Relaxed point defects in NaTl4In5Se10 (I4/m)

Each is one defect in a periodic cell, named by the atoms that it adds and removes. Nearby atoms may have rearranged, and its site needn't be the most stable one. Unless it was free, the lattice is the bulk crystal's, which may come from another functional.

Na in place of one Se atom (In20Na5Se39Tl16, charge +1), relaxed in r2SCAN+rVV10:
80
Lattice="-7.9858 -7.9858 0 7.9858 -7.9858 0 -3.9929 -3.9929 17.1278" pbc="T T T"
Se -1.492 -13.714 0.003
Se 5.323 -9.421 0
Se 2.371 -6.877 0.007
In 0.059 -12.035 1.445
Na 0.012 -15.944 1.748
Tl -3.913 -11.982 1.696
In -3.968 -8.042 1.696
In 4.068 -7.913 1.743
In 0.068 -3.923 1.698
Tl -3.827 -4.215 1.791
Na -0.187 -7.714 1.913
Se -1.293 -10.556 3.195
Se 1.345 -13.44 3.28
Se -5.423 -9.386 3.384
Se 2.554 -9.353 3.35
Se -2.567 -6.632 3.406
Se 1.355 -5.42 3.402
Se -1.377 -2.543 3.377
Se -2.557 -14.583 3.473
In -0.013 -11.981 4.992
Tl -4.022 -11.976 5.11
In -4.024 -8.006 5.122
In 3.96 -8.005 5.143
In -0.035 -3.991 5.119
Tl -0.003 -15.961 5.162
Tl 3.929 -11.94 5.152
Tl 0.012 -8.016 5.221
Se -1.413 -13.345 6.764
Se -6.593 -10.597 6.837
Se 1.383 -10.616 6.772
Se -2.616 -9.399 6.829
Se -5.384 -6.577 6.832
Se -1.429 -5.374 6.848
Se 5.345 -9.398 6.872
Se 2.595 -6.599 6.874
Tl -0.006 -15.962 8.535
Tl -4 -11.981 8.528
In -0.02 -11.984 8.514
In -3.999 -7.99 8.558
Tl -0.006 -7.98 8.597
In 3.974 -7.999 8.623
Tl -4.003 -4.002 8.59
In -0.01 -3.992 8.565
Se -6.613 -13.388 10.295
Se 1.349 -13.387 10.265
Se -9.382 -10.564 10.291
Se -1.406 -10.582 10.255
Se -5.421 -9.363 10.277
Se -2.595 -6.609 10.287
Se -2.606 -14.606 10.358
Se 2.571 -9.357 10.366
Tl -3.981 -12.004 11.901
Tl -0.06 -15.932 11.971
In -8.022 -11.991 11.999
In -0.04 -11.988 11.989
Tl 3.984 -11.968 11.963
In -4.021 -7.987 12.007
Tl -0.021 -7.972 12.021
In -4.004 -15.98 12.132
Se -6.555 -10.626 13.716
Se 1.436 -10.588 13.659
Se -2.63 -9.414 13.723
Se -5.367 -6.538 13.746
Se -1.431 -5.386 13.739
Se -2.652 -17.437 13.848
Se -1.444 -13.334 13.79
Se -5.279 -14.552 13.933
Na -4.167 -11.701 15.206
Tl -7.813 -8.205 15.317
In -7.957 -12.034 15.426
Na 3.999 -11.952 15.377
In 0.075 -11.896 15.394
Tl 0.09 -7.975 15.433
In -3.922 -7.92 15.426
In -3.94 -16.038 15.683
Na -1.725 -13.945 17.111
Se -6.419 -13.31 17.125
Se -9.399 -10.668 17.123
Se -5.29 -9.404 17.125
Se -2.624 -6.433 17.125

Na in place of one Se atom (In20Na5Se39Tl16, charge -1), relaxed in r2SCAN+rVV10:
80
Lattice="-7.9858 -7.9858 0 7.9858 -7.9858 0 -3.9929 -3.9929 17.1278" pbc="T T T"
Se 1.295 -10.546 0.04
Se 1.271 -2.541 0.054
Tl 3.81 -12.062 1.605
Na -0.057 -8.132 1.645
In -0.084 -12.052 1.736
In -4.035 -8.039 1.681
In 3.962 -8.021 1.651
In -0.086 -4.061 1.719
Tl -4.058 -11.953 1.754
Na -7.943 -8.016 1.77
Se -2.505 -14.595 3.274
Se 1.371 -13.539 3.26
Se -1.426 -10.508 3.299
Se -5.456 -9.406 3.397
Se 2.587 -9.333 3.44
Se -2.601 -6.65 3.397
Se 1.332 -5.488 3.395
Se -1.386 -2.582 3.432
Tl -3.932 -4.112 4.984
Tl -3.628 -12.015 5.128
In -4.041 -8.044 5.11
Tl -0.14 -7.952 5.071
In 4.112 -7.873 5.051
In 0.094 -3.942 5.121
Tl -0.016 -15.735 5.182
In 0.446 -11.624 5.167
Se -1.229 -13.207 6.847
Se -6.494 -10.569 6.831
Na 2.228 -9.732 6.822
Se -2.59 -9.366 6.846
Se 5.292 -9.402 6.842
Se -5.355 -6.572 6.835
Se 2.625 -6.645 6.84
Se -1.36 -5.343 6.84
Tl -0.025 -15.665 8.535
Tl -3.668 -12.022 8.528
In -7.894 -11.914 8.548
In 0.427 -11.573 8.509
In -3.878 -15.862 8.629
In -4.038 -8.027 8.57
Tl -3.93 -4.116 8.625
Tl -0.121 -7.932 8.669
Se -9.392 -10.601 10.249
Se -6.629 -13.424 10.273
Se -5.432 -9.396 10.284
Se 2.617 -9.337 10.255
Se -2.622 -6.623 10.282
Se -2.546 -14.561 10.402
Se 1.384 -13.466 10.396
Se -1.456 -10.564 10.376
Tl -4.057 -11.945 11.902
In -0.085 -12.052 11.98
In -8.063 -12.046 11.983
Tl 3.867 -12.003 11.996
Tl -7.967 -8.035 11.973
In -4.034 -8.018 12.022
In -4.022 -15.992 12.064
Tl -0.056 -8.111 12.094
Se -1.499 -13.397 13.749
Se -6.596 -10.665 13.686
Se 1.379 -10.656 13.707
Se -1.497 -5.41 13.723
Se -2.67 -17.46 13.768
Se -5.39 -14.556 13.779
Se -2.678 -9.449 13.754
Se -5.376 -6.582 13.763
Na -3.997 -12.02 15.304
In -8.026 -12.018 15.397
In -0.046 -12.022 15.412
Na 3.951 -11.99 15.416
Tl -8.006 -8.008 15.365
In -4.024 -16.009 15.465
In -4.022 -8.018 15.467
Tl -0.008 -8.014 15.505
Se -5.385 -17.503 17.11
Se 1.444 -13.359 17.095
Se -6.555 -13.348 17.092
Se -9.499 -10.699 17.1
Se -1.534 -10.688 17.1
Se -5.375 -9.529 17.125

Na in place of one Se atom (In20Na5Se39Tl16, charge -3), relaxed in r2SCAN+rVV10:
80
Lattice="-7.9858 -7.9858 0 7.9858 -7.9858 0 -3.9929 -3.9929 17.1278" pbc="T T T"
Se -1.126 -13.504 0.001
Se -1.314 -5.276 0.023
Se -5.141 -6.782 0.056
Se -1.504 -9.274 0.427
In 0.469 -11.713 1.64
In -3.501 -8.085 1.6
Tl -3.364 -11.928 1.661
In 4.126 -7.903 1.709
Na -7.542 -7.644 1.67
In 0.111 -3.791 1.671
Tl -4.122 -4.287 1.757
Na 0.122 -7.523 2.007
Se -5.195 -9.388 3.221
Se 2.525 -9.276 3.326
Se 1.44 -5.293 3.351
Se -1.365 -2.51 3.392
Se -2.507 -14.592 3.456
Se -2.467 -6.556 3.498
Se 1.451 -13.633 3.593
Se -1.311 -10.698 3.592
Tl 3.903 -11.992 5.102
Tl -3.987 -11.908 5.079
In -4.02 -7.983 5.062
In 3.92 -7.951 5.112
In -0.051 -4.028 5.081
In -0.013 -12.225 5.166
Tl -7.996 -8.085 5.152
Tl -0.099 -8.182 5.277
Se -6.621 -10.626 6.81
Se -2.682 -9.44 6.818
Se 5.278 -9.405 6.821
Se -5.415 -6.644 6.819
Se 2.518 -6.587 6.844
Se -1.472 -5.383 6.801
Se -1.516 -13.482 6.911
Se 1.333 -10.701 6.864
In -4.089 -8.078 8.538
In -0.097 -3.98 8.526
Tl -0.092 -15.987 8.573
Tl -4.109 -12.064 8.579
In -0.144 -12.009 8.57
Tl 3.86 -12.015 8.598
In 3.899 -8.014 8.554
Tl -0.075 -7.972 8.681
Se -1.525 -10.571 10.246
Se -9.491 -10.543 10.183
Se 2.425 -9.374 10.206
Se -2.736 -6.653 10.228
Se -2.72 -14.62 10.294
Se -6.777 -13.371 10.285
Se 1.21 -13.423 10.288
Se -5.527 -9.401 10.272
Tl 3.871 -11.999 11.91
In -4.177 -16.027 12.009
Tl -4.257 -12.003 12.004
In -0.168 -11.964 11.986
In -8.238 -11.949 12.017
In -4.15 -7.992 12.001
Tl -0.182 -16.005 12.065
Tl -0.254 -7.845 12.153
Se -1.843 -5.396 13.43
Se -2.728 -17.533 13.54
Se -5.54 -14.567 13.647
Se 1.392 -10.594 13.623
Se -6.683 -10.669 13.652
Se -2.763 -9.402 13.74
Se -5.52 -6.549 13.702
Se -1.549 -13.295 13.773
In -7.792 -12.825 15.403
In 0.071 -11.942 15.354
Na -4.371 -11.556 15.401
Tl -8.067 -8.51 15.375
In -3.993 -7.797 15.405
Na -3.707 -3.707 15.375
In -3.628 -15.676 15.496
Tl 0.445 -8.123 15.533
Na -1.846 -13.768 17.075
Se 1.269 -13.46 17.096
Se -1.495 -10.734 17.113
Se -2.63 -6.331 17.06

Tl in place of one Se atom (In20Na4Se39Tl17, charge +1), relaxed in r2SCAN+rVV10:
80
Lattice="-7.9858 -7.9858 0 7.9858 -7.9858 0 -3.9929 -3.9929 17.1278" pbc="T T T"
Se -5.464 -6.64 0.009
Se 1.298 -10.542 0.1
Se 5.443 -9.3 0.186
Se 2.534 -6.682 0.193
Na -0.282 -7.821 1.599
Tl -3.809 -4.227 1.583
In -0.135 -12.175 1.661
Tl -4.012 -11.989 1.693
In -4.038 -8.058 1.68
Na -7.984 -8.018 1.742
In 0.039 -3.978 1.684
In 4.105 -7.872 1.972
Se -2.232 -14.29 3.383
Se 1.404 -13.44 3.391
Se -1.266 -10.504 3.367
Tl 2.008 -10.198 3.353
Se -5.467 -9.395 3.391
Se -2.579 -6.684 3.392
Se 1.37 -5.459 3.38
Se -1.357 -2.583 3.398
In 4.065 -7.899 4.859
In -0.115 -12.131 5.127
Tl -3.984 -11.99 5.118
In -4.041 -8.05 5.124
In 0.045 -3.991 5.11
Tl -0.026 -15.992 5.17
Tl -3.837 -4.163 5.181
Tl -0.082 -7.909 5.273
Se 1.388 -10.651 6.746
Se 5.347 -9.367 6.688
Se 2.651 -6.577 6.696
Se -6.559 -10.599 6.841
Se -2.593 -9.383 6.847
Se -5.35 -6.567 6.835
Se -1.393 -5.385 6.819
Se -1.44 -13.392 6.938
In 4.011 -7.967 8.448
Tl -7.977 -7.999 8.546
In -7.974 -11.973 8.56
Tl -4.005 -11.973 8.562
In 0.016 -11.963 8.586
Tl 3.972 -11.921 8.61
In -3.966 -7.959 8.576
Tl 0.047 -7.997 8.639
Se -2.574 -14.582 10.213
Se 2.61 -9.335 10.218
Se -6.607 -13.387 10.279
Se 1.397 -13.356 10.316
Se -9.369 -10.566 10.262
Se -1.349 -10.552 10.316
Se -5.392 -9.345 10.287
Se -2.567 -6.588 10.307
Tl -3.985 -11.956 11.924
In -3.971 -15.941 11.957
In -7.991 -11.969 12.005
Tl 3.992 -11.956 11.994
Tl -7.978 -7.982 11.972
In -3.989 -7.972 12.025
In 0.012 -11.968 12.071
Tl 0.007 -7.982 12.077
Se -2.605 -17.371 13.696
Se -5.33 -14.502 13.7
Se -6.547 -10.586 13.711
Se -5.365 -6.522 13.744
Se -1.438 -5.341 13.736
Se -1.435 -13.306 13.82
Se 1.436 -10.628 13.82
Se -2.631 -9.425 13.753
Na -3.972 -11.992 15.3
In -3.979 -15.946 15.399
Tl -0.061 -15.878 15.367
Na 3.98 -11.984 15.391
In -7.973 -11.947 15.418
In -3.986 -7.953 15.425
Tl -0.003 -7.983 15.447
In 0.005 -11.972 15.575
Se -5.351 -17.517 16.98
Se -6.504 -13.316 17.105
Se -5.316 -9.456 17.121
Se -2.65 -6.476 17.119

Tl in place of one Se atom (In20Na4Se39Tl17, charge +3), relaxed in r2SCAN+rVV10:
80
Lattice="-7.9858 -7.9858 0 7.9858 -7.9858 0 -3.9929 -3.9929 17.1278" pbc="T T T"
Se -1.434 -13.875 0.003
Se -2.429 -9.408 0.014
Se 2.313 -6.835 0.015
Se 1.283 -2.539 0.016
Tl -4.29 -11.945 1.729
In -3.943 -8.059 1.682
In 3.952 -7.973 1.729
In -0.085 -4.025 1.713
Na -7.805 -8.262 1.785
Tl -3.929 -4.251 1.847
Na -0.155 -7.839 1.912
In -0.734 -12.702 2.143
Se -2.55 -14.596 3.363
Se 1.36 -13.434 3.424
Se -1.317 -10.537 3.358
Se -5.408 -9.367 3.403
Se 2.548 -9.337 3.431
Se -2.547 -6.636 3.381
Se 1.341 -5.417 3.39
Se -1.388 -2.521 3.377
Tl -3.906 -11.904 5.128
In -3.991 -7.97 5.139
In 0.032 -3.906 5.117
Tl 0.054 -15.891 5.182
Tl 4.066 -11.897 5.21
In 0.133 -11.844 5.168
In 3.966 -7.988 5.171
Tl 0.038 -7.881 5.286
Se -1.342 -13.278 6.811
Se -6.525 -10.546 6.837
Se -2.571 -9.353 6.843
Se 5.418 -9.347 6.844
Se -5.338 -6.53 6.849
Se -1.38 -5.313 6.827
Se 1.497 -10.51 6.907
Se 2.652 -6.51 6.851
Tl -3.955 -11.921 8.509
Tl -7.922 -7.946 8.498
In -3.949 -15.919 8.573
In -7.939 -11.931 8.554
In 0.038 -11.93 8.571
In -3.952 -7.943 8.574
Tl 0.039 -7.92 8.616
Tl -3.938 -3.97 8.612
Se -2.493 -14.497 10.247
Se -6.562 -13.349 10.283
Se 1.417 -13.335 10.314
Se -9.32 -10.519 10.288
Se -1.351 -10.502 10.29
Se -5.374 -9.302 10.313
Se 2.655 -9.279 10.334
Se -2.532 -6.556 10.29
Tl -3.961 -11.87 11.839
Tl 0.059 -15.886 11.899
Tl 4.066 -11.885 11.933
In -3.863 -15.834 11.979
In -7.985 -11.976 11.983
In -0.026 -11.961 11.972
In -3.953 -7.901 12.015
Tl 0.087 -7.905 12.008
Se -2.613 -17.413 13.718
Se -6.51 -10.661 13.735
Se 1.477 -10.565 13.739
Se -2.622 -9.395 13.738
Se -1.404 -5.376 13.733
Se -5.289 -14.518 13.804
Se -1.458 -13.262 13.763
Se -5.36 -6.513 13.762
In -4.706 -16.69 15.006
Na -4.122 -11.752 15.215
Tl -7.763 -8.309 15.232
Na -3.771 -4.264 15.348
In 0.009 -11.848 15.416
In -4.038 -8.012 15.425
Tl -0.262 -7.893 15.443
In -7.913 -12.063 15.452
Tl -1.928 -14.356 16.793
Se 1.177 -13.472 17.104
Se -9.424 -10.707 17.114
Se -5.389 -9.487 17.119

Tl in place of one Se atom (In20Na4Se39Tl17, charge -1), relaxed in r2SCAN+rVV10:
80
Lattice="-7.9858 -7.9858 0 7.9858 -7.9858 0 -3.9929 -3.9929 17.1278" pbc="T T T"
Se 1.319 -10.525 0.024
Se -1.358 -5.514 0.004
Se 1.295 -2.514 0.047
Tl 3.862 -12.019 1.616
In -0.037 -12.023 1.726
Na -0.041 -8.092 1.664
In -4.029 -8.009 1.689
In 3.974 -7.984 1.661
In -0.051 -4.03 1.714
Na 0.005 -15.965 1.769
Tl -3.958 -11.928 1.755
Se -2.546 -14.607 3.341
Se 1.367 -13.556 3.263
Se -1.403 -10.534 3.327
Se -5.446 -9.395 3.389
Se 2.561 -9.318 3.385
Se -2.598 -6.631 3.413
Se 1.33 -5.459 3.416
Se -1.407 -2.58 3.416
Tl -3.999 -4.087 5.004
Tl -3.783 -12.025 5.125
In -4.032 -8.043 5.117
Tl -0.085 -7.888 5.088
In 4.011 -7.925 5.108
In 0.038 -3.941 5.126
Tl -0.06 -15.846 5.181
In 0.261 -11.859 5.172
Se -6.543 -10.56 6.836
Se -2.586 -9.375 6.85
Se 5.371 -9.369 6.845
Se -5.372 -6.581 6.835
Se 2.677 -6.455 6.845
Se -1.403 -5.336 6.849
Se -1.399 -13.365 6.853
Tl 1.867 -9.964 6.855
Tl -3.785 -12.017 8.548
In 0.249 -11.84 8.52
In -3.958 -15.894 8.578
Tl -0.06 -15.82 8.552
In -7.938 -11.914 8.557
In -4.031 -8.023 8.566
Tl -3.989 -4.086 8.632
Tl -0.068 -7.856 8.66
Se -6.629 -13.398 10.27
Se -9.406 -10.59 10.268
Se -5.422 -9.38 10.299
Se 2.598 -9.318 10.296
Se -2.618 -6.602 10.269
Se -2.563 -14.578 10.354
Se 1.383 -13.499 10.419
Se -1.417 -10.575 10.365
Tl -3.985 -11.925 11.906
In -8.036 -12.011 11.995
In -0.041 -12.024 12
Tl 3.902 -11.979 12.007
Tl -7.981 -7.99 12.009
In -4.022 -7.988 12.021
In -4.005 -15.965 12.055
Tl -0.036 -8.091 12.097
Se -6.568 -10.638 13.698
Se 1.41 -10.634 13.726
Se -2.657 -9.425 13.744
Se -1.471 -5.38 13.731
Se -2.657 -17.437 13.768
Se -5.375 -14.532 13.777
Se -1.476 -13.371 13.754
Se -5.355 -6.556 13.769
Na -3.988 -12.012 15.312
Tl -0.016 -15.978 15.38
In -7.996 -11.994 15.407
In -0.026 -11.999 15.426
Na 3.973 -11.961 15.417
In -4.018 -15.989 15.46
In -4.002 -8 15.468
Tl 0.004 -7.989 15.51
Se -5.365 -17.479 17.122
Se -6.525 -13.317 17.115
Se 1.464 -13.332 17.108
Se -9.478 -10.67 17.1
Se -1.511 -10.649 17.098

Tl in place of one Se atom (In20Na4Se39Tl17, charge -3), relaxed in r2SCAN+rVV10:
80
Lattice="-7.9858 -7.9858 0 7.9858 -7.9858 0 -3.9929 -3.9929 17.1278" pbc="T T T"
Se 1.323 -10.522 0.025
Se -1.325 -5.509 0.058
In -0.029 -12.026 1.719
Tl -3.963 -11.947 1.713
In -4.014 -8.043 1.666
In 3.984 -8.001 1.674
In 0.01 -3.974 1.712
Na -7.94 -7.98 1.758
Na -0.074 -8.05 1.785
Tl -4.043 -4.138 1.874
Se 1.333 -13.549 3.28
Se -1.442 -10.531 3.265
Se -2.568 -14.606 3.363
Se -5.455 -9.389 3.372
Se 2.553 -9.308 3.397
Se -2.559 -6.696 3.354
Se 1.358 -5.413 3.409
Se -1.328 -2.495 3.384
Tl -3.846 -12.019 5.112
Tl 3.869 -11.949 5.112
In -4.03 -8.019 5.098
In 3.999 -7.948 5.141
In 0.008 -3.94 5.121
Tl -0.038 -15.831 5.198
In 0.192 -11.789 5.19
Tl -0.084 -8.004 5.157
Se -6.55 -10.573 6.842
Tl 1.868 -10.078 6.843
Se -2.617 -9.383 6.848
Se 5.5 -9.281 6.849
Se -5.348 -6.562 6.837
Se 2.681 -6.436 6.85
Se -1.435 -5.305 6.837
Se -1.437 -13.337 6.852
Tl -3.803 -12.035 8.54
Tl 3.86 -11.958 8.54
In 0.237 -11.823 8.497
Tl -0.05 -7.996 8.535
In -3.974 -15.922 8.553
Tl -0.065 -15.822 8.566
In -7.967 -11.94 8.56
In -4.044 -8.021 8.582
Se -2.58 -14.597 10.344
Se -6.61 -13.364 10.295
Se -9.34 -10.521 10.284
Se -5.44 -9.386 10.329
Se 2.574 -9.309 10.28
Se -2.606 -6.662 10.314
Se 1.349 -13.519 10.433
Se -1.433 -10.591 10.382
Tl -4.026 -4.072 11.786
Tl -3.995 -11.934 11.908
In -4.015 -15.986 12.047
In -0.039 -12.023 12.01
In -7.981 -11.945 12
In -4.032 -7.998 12.045
Tl -0.08 -8.038 11.953
Tl -7.969 -7.988 12.085
Se 1.423 -10.63 13.717
Se -1.456 -5.357 13.681
Se -2.661 -17.442 13.769
Se -5.369 -14.531 13.769
Se -1.465 -13.359 13.784
Se -6.54 -10.619 13.759
Se -2.658 -9.444 13.773
Se -5.36 -6.554 13.797
Na 3.984 -11.968 15.285
In -8.005 -12.018 15.401
Na -3.985 -12.024 15.357
In 0.01 -11.987 15.431
Tl 0.004 -8.016 15.406
In -4.009 -15.98 15.456
Tl -0.057 -15.983 15.543
In -4.019 -8.016 15.472
Se -5.353 -17.484 17.109
Se -6.522 -13.355 17.076
Se 1.491 -13.318 17.118
Se -9.49 -10.693 17.084
Se -1.496 -10.66 17.106
Se -2.665 -6.498 17.115

Tl in place of one Se atom (In20Na4Se39Tl17, charge -2, atomic moments summing to 0.4 μB), relaxed in r2SCAN+rVV10:
80
Lattice="-7.9858 -7.9858 0 7.9858 -7.9858 0 -3.9929 -3.9929 17.1278" pbc="T T T"
Se 1.311 -10.53 0.026
Se -1.352 -5.515 0.027
Se 1.303 -2.516 0.022
Tl 3.876 -12.062 1.716
In -0.05 -12.034 1.719
Na -0.065 -8.111 1.708
In -4.023 -8.018 1.679
In 3.98 -7.99 1.671
In -0.032 -4.014 1.716
Tl -3.985 -11.933 1.754
Na -7.969 -7.987 1.779
Se 1.35 -13.54 3.274
Se -1.432 -10.532 3.289
Se -2.559 -14.608 3.358
Se -5.444 -9.381 3.389
Se 2.566 -9.321 3.392
Se -2.581 -6.652 3.375
Se 1.357 -5.429 3.411
Se -1.36 -2.53 3.402
Tl -3.796 -12.024 5.129
Tl 3.952 -11.986 5.061
In -4.021 -8.012 5.109
Tl -0.068 -7.957 5.125
In 4.011 -7.95 5.134
In 0.042 -3.931 5.123
Tl -0.038 -15.828 5.188
In 0.22 -11.81 5.174
Se -6.534 -10.559 6.843
Tl 1.883 -10.056 6.847
Se -5.349 -6.555 6.84
Se 2.687 -6.446 6.847
Se -1.4 -5.317 6.841
Se -1.408 -13.341 6.856
Se -2.598 -9.364 6.851
Se 5.486 -9.304 6.851
Tl -0.05 -15.807 8.55
Tl -3.786 -12.02 8.541
In 0.235 -11.813 8.52
In -3.961 -15.918 8.561
Tl 3.953 -11.984 8.574
In -7.939 -11.923 8.56
In -4.027 -8.002 8.579
Tl -0.041 -7.939 8.591
Se -2.573 -14.587 10.347
Se -6.611 -13.382 10.284
Se -9.366 -10.553 10.277
Se -5.426 -9.378 10.305
Se 2.592 -9.318 10.292
Se -2.605 -6.621 10.303
Se 1.365 -13.497 10.423
Se -1.436 -10.579 10.387
Tl 3.917 -12.018 11.906
Tl -4.006 -11.934 11.899
In -8.014 -11.99 11.996
In -0.051 -12.032 12.01
Tl -0.063 -8.074 12.031
Tl -7.977 -8.002 12.017
In -4.024 -7.993 12.028
In -4.01 -15.97 12.051
Se -6.563 -10.636 13.729
Se 1.405 -10.64 13.726
Se -1.47 -5.374 13.707
Se -2.664 -17.441 13.765
Se -5.377 -14.535 13.773
Se -1.481 -13.375 13.771
Se -2.665 -9.436 13.759
Se -5.364 -6.563 13.778
Na -3.989 -12.016 15.312
Tl -0.032 -15.986 15.426
In -8.012 -12.009 15.407
In -0.021 -12.001 15.433
Na 3.961 -11.982 15.372
In -4.02 -15.991 15.457
In -4.017 -8.01 15.47
Tl -0.01 -8.015 15.476
Se -5.367 -17.491 17.109
Se -6.535 -13.339 17.096
Se 1.467 -13.333 17.116
Se -9.494 -10.682 17.094
Se -1.513 -10.662 17.109

Tl in place of one In atom (In19Na4Se40Tl17, charge -2), relaxed in r2SCAN+rVV10:
80
Lattice="-7.9858 -7.9858 0 7.9858 -7.9858 0 -3.9929 -3.9929 17.1278" pbc="T T T"
Se -1.361 -13.451 0.006
Se -1.319 -5.5 0
Na 0.043 -15.926 1.728
In 0.007 -11.953 1.739
Tl -3.902 -11.873 1.684
In -3.995 -7.98 1.66
Na -0.024 -7.983 1.694
In 4 -7.98 1.69
Tl -4.075 -4.081 1.693
In 0.002 -3.992 1.7
Se -1.496 -10.265 2.98
Se 1.493 -13.585 3.078
Se -2.553 -14.6 3.4
Se -5.415 -9.366 3.386
Se 2.571 -9.354 3.397
Se -2.581 -6.592 3.385
Se 1.363 -5.441 3.394
Se -1.359 -2.539 3.388
Tl -3.846 -11.977 5.104
Tl -0.115 -11.954 5.114
Tl 3.791 -11.989 5.112
Tl -0.006 -8.146 5.124
In -3.981 -7.993 5.101
In 4.008 -7.993 5.132
In -0.01 -3.996 5.101
Tl 0.023 -15.819 5.156
Se -6.564 -10.608 6.807
Se -2.606 -9.404 6.843
Se -5.363 -6.594 6.846
Se 2.619 -6.587 6.85
Se -1.413 -5.386 6.815
Se 5.383 -9.405 6.853
Se -1.572 -13.561 7.229
Se 1.565 -10.466 7.164
In 0.008 -11.997 8.545
Tl 0.067 -8.042 8.547
In 0.006 -4.003 8.525
In -3.978 -15.976 8.593
Tl -0.039 -15.94 8.576
Tl -3.94 -12.05 8.579
Tl 3.958 -11.938 8.569
In -3.981 -7.996 8.579
Se -6.603 -13.394 10.267
Se 1.394 -13.402 10.326
Se -9.36 -10.573 10.258
Se -1.377 -10.565 10.309
Se -5.391 -9.356 10.311
Se -2.577 -6.621 10.305
Se -2.592 -14.621 10.371
Se 2.61 -9.349 10.361
Tl -3.999 -11.958 11.93
Tl -3.989 -3.999 11.934
In -7.984 -11.98 11.966
In 0.002 -11.979 12.006
Tl -7.969 -7.989 12.021
In -3.985 -7.982 12.029
Tl -0.002 -7.989 12
In -3.985 -15.976 12.087
Se -1.453 -5.378 13.649
Se -1.435 -13.343 13.733
Se -6.542 -10.6 13.662
Se 1.434 -10.615 13.736
Se -2.63 -17.442 13.794
Se -5.361 -14.522 13.788
Se -2.638 -9.436 13.754
Se -5.344 -6.542 13.753
In -8.005 -11.979 15.34
Na -3.997 -12.025 15.362
In 0 -11.983 15.436
Na 3.988 -11.948 15.374
Tl 0.024 -7.98 15.441
In -3.996 -15.977 15.477
Tl -0.034 -15.975 15.452
In -3.993 -7.989 15.451
Se -6.544 -13.281 17.026
Se -9.459 -10.668 17.039
Se -2.621 -14.489 17.105
Se 1.493 -13.302 17.124
Se -1.483 -10.652 17.123
Se -2.672 -6.482 17.124

In in place of one Se atom (In21Na4Se39Tl16, charge +1), relaxed in r2SCAN+rVV10:
80
Lattice="-7.9858 -7.9858 0 7.9858 -7.9858 0 -3.9929 -3.9929 17.1278" pbc="T T T"
Se 1.314 -10.533 0
Se -1.367 -5.528 -0.002
Se 1.297 -2.55 0.05
Tl 3.856 -11.987 1.545
In -0.082 -12.049 1.629
Na 0.024 -8.092 1.648
In 4 -7.981 1.639
Tl -4.092 -12.027 1.716
Na -8.015 -8.073 1.721
In -4.034 -8.042 1.675
In -0.072 -4.055 1.712
Se 1.349 -13.536 3.239
Se -1.338 -10.527 3.328
Se 2.497 -9.301 3.299
Se -2.555 -14.611 3.382
Se -5.443 -9.381 3.432
Se -2.528 -6.691 3.371
Se 1.356 -5.459 3.415
Se -1.363 -2.558 3.431
Tl -3.772 -4.234 4.843
In 0.346 -11.777 4.947
In 3.821 -7.829 5.011
Tl -3.721 -11.919 5.11
In -3.982 -8.024 5.113
Tl -0.065 -7.909 5.107
In 0.11 -3.917 5.123
Tl 0.015 -15.801 5.17
Se -6.518 -10.519 6.844
In 2.087 -10.5 6.813
Se 4.726 -9.556 6.828
Se -2.55 -9.362 6.846
Se -5.334 -6.558 6.828
Se 2.568 -6.445 6.841
Se -1.362 -5.321 6.834
Se -1.053 -13.028 6.85
Tl 0.015 -15.741 8.557
In -7.89 -11.903 8.554
Tl -3.762 -11.935 8.551
In -3.998 -8.019 8.559
Tl -0.068 -7.887 8.636
In -4.165 -15.828 8.658
In 0.341 -11.704 8.721
Tl -3.802 -4.246 8.782
Se -9.39 -10.585 10.246
Se -2.587 -14.593 10.29
Se -6.625 -13.41 10.27
Se -5.433 -9.378 10.25
Se -2.574 -6.668 10.304
Se 1.375 -13.461 10.409
Se -1.374 -10.564 10.364
Se 2.532 -9.328 10.371
Tl -4.066 -12.003 11.939
In -8.069 -12.038 11.993
Tl -8.033 -8.076 12.011
In -4.042 -8.041 12.03
In -3.999 -15.958 12.059
In -0.068 -12.047 12.072
Tl 3.905 -11.97 12.075
Tl -0.022 -8.064 12.123
Se -2.645 -17.438 13.744
Se -6.591 -10.657 13.681
Se 1.412 -10.651 13.739
Se -2.676 -9.476 13.743
Se -1.5 -5.383 13.744
Se -5.37 -14.512 13.761
Se -1.498 -13.396 13.78
Se -5.373 -6.583 13.75
Na -4.015 -11.987 15.328
In -4.017 -15.992 15.428
In -8.008 -12.006 15.415
In -0.026 -12.009 15.437
Tl -7.966 -8.013 15.36
In -4.007 -8.02 15.456
Tl -0.017 -7.975 15.475
Na -3.999 -4.019 15.451
Se -5.393 -17.504 17.066
Se -6.542 -13.355 17.111
Se 1.479 -13.348 17.112
Se -9.487 -10.678 17.116
Se -1.5 -10.638 17.101
